Relaxed surfaces of Pd3Pb2S2 (Pmmn)

Miller indices refer to the conventional cell with roughly a = 5.8 Å, b = 8.3 Å, c = 6.0 Å. A slab's termination, or an adsorbate's site, needn't be the most stable one. Unless it was free, the lattice is the bulk crystal's, which may come from another functional.

A (001) slab (8 Pb, 12 Pd and 8 S atoms), relaxed in r2SCAN:
28
Lattice="5.8339 0 0 0 8.305 0 0 0 24.1836" pbc="T T F"
S 4.375 4.394 7.259
S 4.375 8.063 7.259
Pb 1.458 6.229 7.546
Pb 1.458 2.076 7.552
Pd 4.375 2.076 7.71
Pd 0 4.161 9.072
Pd 2.917 4.161 9.072
Pd 0 8.297 9.072
Pd 2.917 8.297 9.072
Pd 1.458 6.229 10.636
Pb 4.375 2.076 10.654
Pb 4.375 6.229 10.682
S 1.458 0.279 10.869
S 1.458 3.873 10.869
S 4.375 4.432 13.314
S 4.375 8.026 13.314
Pb 1.458 2.076 13.501
Pd 4.375 2.076 13.548
Pb 1.458 6.229 13.529
Pd 0 0.009 15.111
Pd 2.917 0.009 15.111
Pd 0 4.144 15.111
Pd 2.917 4.144 15.111
Pd 1.458 6.229 16.474
Pb 4.375 2.076 16.638
Pb 4.375 6.229 16.631
S 1.458 0.242 16.924
S 1.458 3.911 16.924
